Relaxed surfaces of MgCaZnAs2 (P3m1)

Miller indices refer to the conventional cell with roughly a = 4.2 Å, c = 7.0 Å. A slab's termination, or an adsorbate's site, needn't be the most stable one. Unless it was free, the lattice is the bulk crystal's, which may come from another functional.

A (10-11) slab (10 As, 5 Ca, 5 Mg and 5 Zn atoms), relaxed in r2SCAN+rVV10 with the first 11 atoms held:
25
Lattice="4.2249 0 0 2.1125 7.9178 0 0 0 29.9156" pbc="T T F"
Ca 4.225 6.319 11.722
As 2.112 4.172 11.979
Mg 4.225 2.862 12.671
Zn 4.225 0.132 14
As 4.225 6.76 14.703
Ca 2.112 4.628 14.967
As 4.225 2.482 15.224
Mg 2.112 1.171 15.916
Zn 4.225 6.359 17.244
As 2.112 5.07 17.948
Ca 4.225 2.938 18.212
Zn 4.225 3.477 8.022
As 2.111 2.188 8.216
Ca 4.226 0.06 8.523
As 4.227 5.872 8.583
Mg 2.114 4.649 9.446
Zn 2.111 1.84 10.746
As 4.223 0.532 11.462
As 2.115 0.757 18.488
Mg 2.114 7.357 19.246
Zn 2.113 4.574 20.426
As 4.224 3.374 21.211
Ca 2.113 1.279 21.4
As 2.114 7.065 21.87
Mg 4.226 5.712 22.195

A (11-20) slab (12 As, 6 Ca, 6 Mg and 6 Zn atoms), relaxed in r2SCAN+rVV10:
30
Lattice="7.0217 0 0 0 7.3178 0 0 0 25.5823" pbc="T T F"
As 0.738 2.533 7.36
Mg 6.991 0.092 7.508
As 4.422 7.268 7.478
Ca 2.7 4.818 7.681
Zn 5.365 2.203 7.931
Ca 2.624 1.233 9.517
As 0.884 6.107 9.545
Mg 0.047 3.67 9.603
Zn 5.196 6.159 9.58
As 4.408 3.68 9.689
Mg 0.019 0.009 11.692
As 4.416 0.008 11.729
Zn 5.238 2.433 11.788
As 0.849 2.457 11.752
Ca 2.645 4.892 11.777
Ca 2.645 1.233 13.805
As 0.849 6.116 13.83
Zn 5.238 6.092 13.794
Mg 0.019 3.668 13.89
As 4.416 3.667 13.854
As 4.408 0.021 15.893
Mg 0.047 0.011 15.979
As 0.884 2.448 16.037
Zn 5.196 2.5 16.002
Ca 2.624 4.892 16.066
Zn 5.365 5.862 17.651
Ca 2.7 1.16 17.901
As 4.422 3.609 18.104
Mg 6.991 3.751 18.074
As 0.738 6.192 18.222

A (0001) slab (4 As, 2 Ca, 2 Mg and 2 Zn atoms), relaxed in r2SCAN+rVV10 with the first 4 atoms held:
10
Lattice="4.2249 0 0 -2.1125 3.6589 0 0 0 27.2569" pbc="T T F"
As 0 0 11.906
Zn 2.112 1.22 12.725
Mg 0 0 14.532
As 2.112 1.22 15.374
Mg 0 0 7.616
As 2.112 1.22 8.297
Ca 0 2.439 10.146
Ca 0 2.439 17.149
As 0 0 19.05
Zn 2.112 1.22 19.403

A (10-12) slab (12 As, 6 Ca, 6 Mg and 6 Zn atoms), relaxed in r2SCAN+rVV10 with the first 10 atoms held:
30
Lattice="4.2249 0 0 0 10.1417 0 0 0 28.5619" pbc="T T F"
As 0 3.697 12.577
Mg 2.112 2.234 12.813
Ca 2.112 5.813 13.02
Zn 2.112 9.365 13.198
As 0 7.918 13.452
As 2.112 1.057 15.11
Mg 0 9.736 15.346
Ca 0 3.173 15.554
Zn 0 6.725 15.732
As 2.112 5.278 15.985
As 0 9.035 7.446
Mg 2.112 7.675 7.664
Ca 2.112 0.821 7.942
As 0 2.975 8.367
Zn 2.112 4.194 8.589
As 2.112 6.299 9.924
Mg 0 4.878 10.311
Ca 0 8.481 10.4
Zn 0 1.834 10.669
As 2.112 0.409 10.94
As 0 8.517 17.637
Mg 2.112 7.054 17.945
Ca 2.112 0.5 18.064
Zn 2.112 4.102 18.248
As 0 2.69 18.536
Mg 0 4.518 20.344
As 2.112 5.899 20.322
Zn 0 1.099 20.475
Ca 0 8.118 20.621
As 2.112 0.039 21.046
